Relaxed crystal structures

Sc3AsSe3 (I4132), relaxed in r2SCAN:
{"group": "I4_132", "cell": {"a": 10.917}, "sites": [["Sc", "24g", 0.125, 0.1267, 0.3767], ["As", "8a", 0.125, 0.125, 0.125], ["Se", "24h", 0.125, 0.3716, 0.8784]]}

Y3AsSe3 (I4132), relaxed in r2SCAN:
{"group": "I4_132", "cell": {"a": 11.594}, "sites": [["Y", "24g", 0.125, 0.1275, 0.3775], ["As", "8a", 0.125, 0.125, 0.125], ["Se", "24h", 0.125, 0.3706, 0.8794]]}

Y7As3Se6 (P-31m), relaxed in r2SCAN:
{"group": "P-31m", "cell": {"a": 7.116, "c": 9.995}, "sites": [["Y", "1a", 0, 0, 0], ["Y", "6k", 0.6654, 0, 0.3298], ["As", "1b", 0, 0, 0.5], ["As", "2d", "1/3", "2/3", 0.5], ["Se", "6k", 0.3254, 0, 0.1696]]}

Y7As3Se6 (P-31m), relaxed in r2SCANh:
{"group": "P-31m", "cell": {"a": 7.112, "c": 9.99}, "sites": [["Y", "1a", 0, 0, 0], ["Y", "6k", 0.6654, 0, 0.3298], ["As", "1b", 0, 0, 0.5], ["As", "2d", "1/3", "2/3", 0.5], ["Se", "6k", 0.3252, 0, 0.1698]]}

Y3AsSe3 (Pm-3m), relaxed in r2SCAN:
{"group": "Pm-3m", "cell": {"a": 5.745}, "sites": [["Y", "3c", 0, 0.5, 0.5], ["As", "1b", 0.5, 0.5, 0.5], ["Se", "3d", 0.5, 0, 0]]}

Lu7As3Se6 (P-31m), relaxed in r2SCAN:
{"group": "P-31m", "cell": {"a": 6.936, "c": 9.777}, "sites": [["Lu", "1a", 0, 0, 0], ["Lu", "6k", 0.666, 0, 0.3304], ["As", "1b", 0, 0, 0.5], ["As", "2d", "1/3", "2/3", 0.5], ["Se", "6k", 0.327, 0, 0.1688]]}

La3AsSe3 (R3c), relaxed in r2SCAN:
{"group": "R3c", "cell": {"a": 12.931, "c": 7.865}, "sites": [["La", "18b", 0.8373, 0.0388, 0.4167], ["As", "6a", 0, 0, 0.1532], ["Se", "18b", 0.8838, 0.2637, 0.6159]]}

Lu3AsSe3 (I4132), relaxed in r2SCAN:
{"group": "I4_132", "cell": {"a": 11.314}, "sites": [["Lu", "24g", 0.125, 0.1271, 0.3771], ["As", "8a", 0.125, 0.125, 0.125], ["Se", "24h", 0.125, 0.3716, 0.8784]]}

Dy7As3Se6 (P-31m), relaxed in r2SCAN:
{"group": "P-31m", "cell": {"a": 7.092, "c": 9.966}, "sites": [["Dy", "1a", 0, 0, 0], ["Dy", "6k", 0.6654, 0, 0.3298], ["As", "1b", 0, 0, 0.5], ["As", "2d", "1/3", "2/3", 0.5], ["Se", "6k", 0.3259, 0, 0.1694]]}

Y7As3Se6 (R-3), relaxed in r2SCAN:
{"group": "R-3", "cell": {"a": 7.12, "c": 29.972}, "sites": [["Y", "3a", 0, 0, 0], ["Y", "18f", 0.6639, 0.0013, 0.1099], ["As", "3b", 0, 0, 0.5], ["As", "6c", 0, 0, 0.1669], ["Se", "18f", 0.3241, -0.0009, 0.0566]]}

Y7As3Se6 (C2/m), relaxed in r2SCAN:
{"group": "C2/m", "cell": {"a": 13.485, "b": 4.015, "c": 15.837, "beta": 102.53}, "sites": [["Y", "4i", 0.6434, 0, 0.0593], ["Y", "4i", 0.943, 0, 0.2154], ["Y", "4i", 0.738, 0, 0.387], ["Y", "2d", 0, 0.5, 0.5], ["As", "2a", 0, 0, 0], ["As", "4i", 0.121, 0, 0.4441], ["Se", "4i", 0.3027, 0, 0.108], ["Se", "4i", 0.5933, 0, 0.2233], ["Se", "4i", 0.3663, 0, 0.3289]]}
